Trigonal Hf5C4S from first principles

Hf5C4S was built from Ti5C4O (R-3m; itself a constructed crystal) by replacing Ti by Hf, then replacing O by S.

Method
Our DFT code relaxed the cell in r2SCAN, with our DFT code's soft PAW datasets, plane waves to 500 eV, Gaussian smearing of 0.1 eV. A copy was also relaxed with PBEsol (our DFT code) and the machine-learned potential SevenNet-0.

Computing times, on virtual CPUs of a shared AMD EPYC server
Method | k-points | One run
r2SCAN (our DFT code) | 11×11×11 | 2.9 min on 1 CPU
PBEsol (our DFT code) | 11×11×11 | 94 s on 1 CPU
OFR2 (VASP) | 11×11×11 | not given
r2SCAN (our DFT code, second run) | 11×11×11 | 84 s on 1 CPU
HSE06 (our DFT code) | 10×10×10 | 47 s on 16 CPUs
SevenNet-0 | n/a | under 1 s on 1 CPU
One run is the wall time to compute the 10-atom cell from scratch, at fixed geometry with those k-points, plus any analysis of its bands, orbitals and charges, which differs between methods.

The formation energy's elemental references include diamond-cubic C and the S8 molecule. The density of states is a broadened average over interpolated bands, and can be 20% or more from the value at the Fermi level itself.

Structure
The crystal is trigonal, R-3m (No. 166, hexagonal axes), with a = 3.335 Å, c = 42.098 Å. Its sites are C 6c (0, 0, 0.0962), 6c (0, 0, 0.3016); S 3b (0, 0, 1/2); Hf 3a (0, 0, 0), 6c (0, 0, 0.2108), 6c (0, 0, 0.3951).

Properties
Property | Method and value
Formation energy (eV/atom) | r2SCAN gives −1.250, PBEsol gives −1.130, SevenNet-0 gives −1.162
Volume per atom (Å³) | r2SCAN gives 13.52, PBEsol gives 13.21, SevenNet-0 gives 13.45
Bulk modulus (GPa) | SevenNet-0 gives 212
Density of states at E_F (states/eV per atom) | r2SCAN gives 0.40, PBEsol gives 0.42

It has no band gap in r2SCAN, and the states at the Fermi level are mainly Hf d and C p. It has none in HSE06 either.

Stability
At 0 K, SevenNet-0 finds no imaginary vibration in a supercell of 40 atoms.